Relaxed crystal structures

Sc11Nb3O24 (P1), relaxed in r2SCAN:
{"group": "P1", "cell": {"a": 7.866, "b": 7.887, "c": 7.921, "alpha": 71.33, "beta": 72.25, "gamma": 72.31}, "sites": [["Sc", "1a", 0, 0, 0], ["Sc", "1a", 0.02, 0.7955, 0.6767], ["Sc", "1a", 0.1776, 0.3567, 0.8835], ["Sc", "1a", 0.2123, 0.1602, 0.5556], ["Sc", "1a", 0.3159, 0.971, 0.2177], ["Sc", "1a", 0.4994, 0.4954, 0.4864], ["Sc", "1a", 0.5347, 0.2833, 0.176], ["Sc", "1a", 0.6789, 0.8613, 0.3817], ["Sc", "1a", 0.7099, 0.6495, 0.0634], ["Sc", "1a", 0.8231, 0.4649, 0.7112], ["Sc", "1a", 0.8914, 0.1789, 0.3511], ["Nb", "1a", 0.0995, 0.5815, 0.2858], ["Nb", "1a", 0.3928, 0.6759, 0.8419], ["Nb", "1a", 0.6062, 0.0791, 0.7762], ["O", "1a", 0.0194, 0.2416, 0.7842], ["O", "1a", 0.0208, 0.3498, 0.4033], ["O", "1a", 0.0982, 0.1642, 0.1095], ["O", "1a", 0.1123, 0.9897, 0.4583], ["O", "1a", 0.1904, 0.8041, 0.1544], ["O", "1a", 0.2032, 0.8935, 0.7818], ["O", "1a", 0.2502, 0.5063, 0.0333], ["O", "1a", 0.2794, 0.5882, 0.6887], ["O", "1a", 0.3298, 0.4332, 0.3643], ["O", "1a", 0.3787, 0.2137, 0.6912], ["O", "1a", 0.4371, 0.0641, 0.3713], ["O", "1a", 0.4749, 0.1511, 0.0073], ["O", "1a", 0.52, 0.7443, 0.285], ["O", "1a", 0.5157, 0.8382, 0.8952], ["O", "1a", 0.588, 0.6626, 0.6169], ["O", "1a", 0.6056, 0.4887, 0.9466], ["O", "1a", 0.6918, 0.3027, 0.6441], ["O", "1a", 0.6911, 0.4024, 0.2686], ["O", "1a", 0.742, 0.9841, 0.5552], ["O", "1a", 0.7774, 0.0793, 0.1919], ["O", "1a", 0.8303, 0.9384, 0.8685], ["O", "1a", 0.8809, 0.7072, 0.1903], ["O", "1a", 0.9333, 0.5636, 0.8676], ["O", "1a", 0.9698, 0.6586, 0.5079]]}

Sc2Hf5O13 (R3), relaxed in r2SCAN:
{"group": "R3", "cell": {"a": 9.524, "c": 17.227}, "sites": [["Sc", "3a", 0, 0, 0], ["Hf", "3a", 0, 0, 0.5052], ["Hf", "9b", 0.8599, 0.5632, 0.0075], ["Hf", "9b", 0.147, 0.4392, 0.9882], ["Sc", "9b", 0.8883, 0.5932, 0.5007], ["Hf", "9b", 0.1076, 0.4049, 0.4952], ["O", "9b", 0.806, 1.0108, 0.0541], ["O", "9b", 0.1851, -0.0156, 0.94], ["O", "9b", 0.7606, 0.9291, 0.5478], ["O", "9b", 0.2282, 0.0607, 0.4505], ["O", "9b", 0.8341, 0.5252, 0.1318], ["O", "9b", 0.1585, 0.4645, 0.8628], ["O", "9b", 0.8754, 0.5827, 0.628], ["O", "9b", 0.1186, 0.4179, 0.3677], ["O", "3a", 0, 0, 0.3552], ["O", "3a", 0, 0, 0.6334]]}

Lu2ScAlO6 (P21/c), relaxed in r2SCAN:
{"group": "P2_1/n", "cell": {"a": 5.21, "b": 5.508, "c": 7.589, "beta": 90.37}, "sites": [["Lu", "4e", 0.98, 0.0657, 0.2498], ["Sc", "2c", 0, 0.5, 0], ["Al", "2b", 0.5, 0, 0], ["O", "4e", 0.1198, 0.4536, 0.2619], ["O", "4e", 0.6803, 0.2944, 0.0643], ["O", "4e", 0.7049, 0.3147, 0.4405]]}

LuBeScHfO6 (P21), relaxed in r2SCAN:
{"group": "P2_1", "cell": {"a": 5.399, "b": 5.361, "c": 7.995, "beta": 97.33}, "sites": [["Sc", "2a", 0.6782, 0.067, 0.0175], ["Lu", "2a", 0.7691, 0.9116, 0.4625], ["Hf", "2a", 0.7559, 0.5013, 0.7658], ["Be", "2a", 0.0753, -0.0357, 0.7922], ["O", "2a", 0.9238, 0.4216, 0.0137], ["O", "2a", 0.5912, 0.576, 0.5339], ["O", "2a", 0.4512, 0.3069, 0.8153], ["O", "2a", 0.0623, 0.7032, 0.6987], ["O", "2a", 0.4313, 0.2872, 0.1386], ["O", "2a", 0.0526, 0.6768, 0.322]]}

LuMgScHfO6 (P21), relaxed in r2SCAN:
{"group": "P2_1", "cell": {"a": 5.256, "b": 5.511, "c": 7.927, "beta": 91.64}, "sites": [["Sc", "2a", 0.7324, 0.067, 0.0102], ["Lu", "2a", 0.781, 0.9509, 0.4897], ["Hf", "2a", 0.7451, 0.5154, 0.7527], ["Mg", "2a", 0.2455, 0.0155, 0.7574], ["O", "2a", 0.9033, 0.4318, -0.0072], ["O", "2a", 0.6095, 0.5786, 0.5068], ["O", "2a", 0.4186, 0.3362, 0.8131], ["O", "2a", 0.0535, 0.7155, 0.6841], ["O", "2a", 0.4432, 0.3233, 0.1549], ["O", "2a", 0.0631, 0.7133, 0.329]]}

Lu2ScGaO6 (P21/c), relaxed in r2SCAN:
{"group": "P2_1/n", "cell": {"a": 5.253, "b": 5.568, "c": 7.704, "beta": 90.59}, "sites": [["Lu", "4e", 0.978, 0.0674, 0.251], ["Sc", "2c", 0, 0.5, 0], ["Ga", "2b", 0.5, 0, 0], ["O", "4e", 0.1287, 0.4474, 0.2565], ["O", "4e", 0.683, 0.301, 0.0668], ["O", "4e", 0.698, 0.3119, 0.4346]]}

Ac2ScAlO6 (C2/m), relaxed in r2SCAN:
{"group": "C2/m", "cell": {"a": 9.736, "b": 5.617, "c": 5.647, "beta": 125.35}, "sites": [["Sc", "2a", 0, 0, 0], ["Al", "2d", 0, 0.5, 0.5], ["Ac", "4i", 0.2495, 0, 0.7478], ["O", "4i", 0.2601, 0, 0.2147], ["O", "8j", 0.0236, 0.2594, 0.2842]]}

LuScAl2O6 (Pmn21), relaxed in r2SCAN:
{"group": "Pmn2_1", "cell": {"a": 7.259, "b": 5.285, "c": 5.012}, "sites": [["Sc", "2a", 0, 0.8204, 0.979], ["Lu", "2a", 0, 0.3142, 0.5178], ["Al", "4b", 0.2504, 0.2477, 0.0003], ["O", "2a", 0, 0.2085, 0.0995], ["O", "2a", 0, 0.7182, 0.3804], ["O", "4b", 0.1943, 0.0459, 0.7014], ["O", "4b", 0.1927, 0.5577, 0.81]]}
